Relaxed surfaces of AgGaS2 (I-42d)

Miller indices refer to the conventional cell with roughly a = 5.8 Å, c = 10.3 Å. A slab's termination, or an adsorbate's site, needn't be the most stable one. Unless it was free, the lattice is the bulk crystal's, which may come from another functional.

A (110) slab (6 Ag, 6 Ga and 12 S atoms), relaxed in r2SCAN+rVV10:
24
Lattice="6.5623 0 0 -1.5514 6.3762 0 0 0 24.8469" pbc="T T F"
S 2.92 5.629 6.806
S 0.086 2.276 7.488
Ag 2.322 3.481 7.84
Ga 6.155 0.107 7.855
Ag 1.975 6.254 9.043
S -0.513 5.475 9.251
Ga -0.737 3.195 9.389
S 3.691 2.403 9.645
S 0.376 2.484 11.264
Ag 5.016 6.341 11.439
Ga 2.545 3.156 11.477
S 2.639 5.442 11.462
S 3.415 2.254 13.385
Ag 5.792 3.153 13.408
Ga 1.769 6.344 13.37
S -0.4 5.672 13.583
S 2.916 5.592 15.202
Ga 0.039 0.007 15.458
S 0.263 2.287 15.596
Ag 2.751 3.066 15.804
Ag 3.098 0.293 17.007
Ga 5.379 3.295 16.992
S -0.69 5.464 17.359
S 3.695 2.441 18.041

A (101) slab (6 Ag, 6 Ga and 12 S atoms), relaxed in r2SCAN+rVV10 with the first 8 atoms held:
24
Lattice="5.7343 0 0 -2.8672 5.9028 0 0 0 28.6192" pbc="T T F"
S 1.434 0.325 12.212
Ga 0 4.51 12.647
S -1.214 2.686 13.274
Ga 0 0.862 13.901
S 1.434 5.048 14.336
Ag 2.867 3.117 15.154
S 1.214 1.294 15.78
Ag 0 5.372 16.407
S 1.522 3.084 7.264
S -1.259 5.343 8.058
Ga 2.548 1.44 8.263
Ga 0.022 3.639 8.832
S 4.437 1.787 9.378
Ag -2.71 5.671 10.091
S 1.188 4.052 10.769
Ag 2.901 2.255 11.337
S -1.446 3.456 17.233
Ga -0.006 1.748 17.649
S 1.671 5.806 18.286
Ga 2.946 4.03 19.019
S 1.536 2.201 19.295
Ag -0.259 5.866 19.834
Ag -0.151 3.151 20.64
S -2.001 4.536 21.047

A (102) slab (12 Ag, 12 Ga and 24 S atoms), relaxed in r2SCAN+rVV10:
48
Lattice="5.7343 0 0 0 15.4279 0 0 0 24.282" pbc="T T F"
S 4.33 2.1 6.842
S 4.658 5.718 7.089
S 3.939 13.345 7.144
S 4.329 9.346 7.544
Ag 5.244 15.386 7.698
Ga 5.371 3.697 7.808
Ag 5.486 11.668 7.948
Ga 5.473 7.543 8.062
Ag 3.11 1.611 8.995
Ag 3.081 5.396 9.062
Ga 2.964 13.313 9.109
S 1.635 7.525 9.186
S 1.295 3.582 9.305
Ga 2.916 9.474 9.325
S 1.462 15.08 9.313
S 1.708 11.359 9.37
S 4.262 13.337 11.038
Ga 0.058 15.017 11.102
S 4.55 1.532 11.154
Ag 0.074 7.323 11.174
S 4.135 9.209 11.237
Ag 5.668 11.262 11.209
Ga 0.09 3.403 11.251
S 4.389 5.193 11.263
S 1.521 3.435 13.019
Ga 2.957 5.225 13.031
S 1.268 14.847 13.045
Ag 2.941 1.305 13.108
S 1.683 7.096 13.128
Ag 2.801 12.793 13.073
Ga 2.925 9.039 13.18
S 1.394 10.719 13.244
S 4.575 12.697 14.912
S 4.162 5.046 14.977
S 4.329 8.976 14.969
Ga 0.049 14.581 14.957
S 4.502 1.103 15.096
Ag 0.214 3.232 15.22
Ga 0.096 10.743 15.173
Ag 0.243 7.017 15.287
Ga 2.606 1.084 16.22
Ag 2.619 12.387 16.334
Ga 2.504 4.931 16.474
Ag 2.377 8.67 16.584
S 1.462 14.71 16.738
S 1.071 10.71 17.138
S 1.791 2.909 17.193
S 1.463 6.527 17.44

A (211) slab (10 Ag, 10 Ga and 20 S atoms), relaxed in r2SCAN+rVV10 with the first 15 atoms held:
40
Lattice="6.5623 0 0 -0.9541 10.3884 0 0 0 27.587" pbc="T T F"
Ag 4.833 5.079 11.555
S 2.47 5.865 12.057
Ag 4.057 1.353 12.178
S 1.694 2.259 12.394
Ga 2.327 8.014 12.8
S 0.156 8.697 12.921
Ga 1.551 4.288 13.422
S 5.942 4.849 13.828
Ag 0.776 0.561 14.044
S 4.975 1.347 14.545
Ag 5.608 7.223 14.666
S 3.246 8.13 14.882
Ga 4.833 3.496 15.289
S 2.661 4.179 15.409
Ga 3.103 10.158 15.911
S 3.917 0.974 7.069
Ag 5.956 0.216 7.971
Ga 3.687 2.409 8.702
S 1.731 3.47 8.813
Ag 2.502 9.988 9.182
S 5.476 6.77 9.652
S 0.032 10.298 9.677
Ag 0.96 5.583 10.099
Ga 0.724 2.106 10.326
S 5.103 2.84 10.396
Ga 5.62 8.544 10.922
S 3.482 9.341 11.359
S 1.889 0.421 16.339
Ag 2.559 6.409 16.646
S 0.092 7.138 17.002
Ga -0.439 9.255 17.152
S 5.897 3.648 17.283
Ag 1.778 2.796 17.457
S 4.163 9.949 17.914
Ag 4.543 1.993 18.534
Ga 5.632 5.595 18.503
S 3.546 6.321 18.935
Ga 2.195 4.654 19.611
S 2.557 2.519 19.819
S 0.283 5.483 20.347
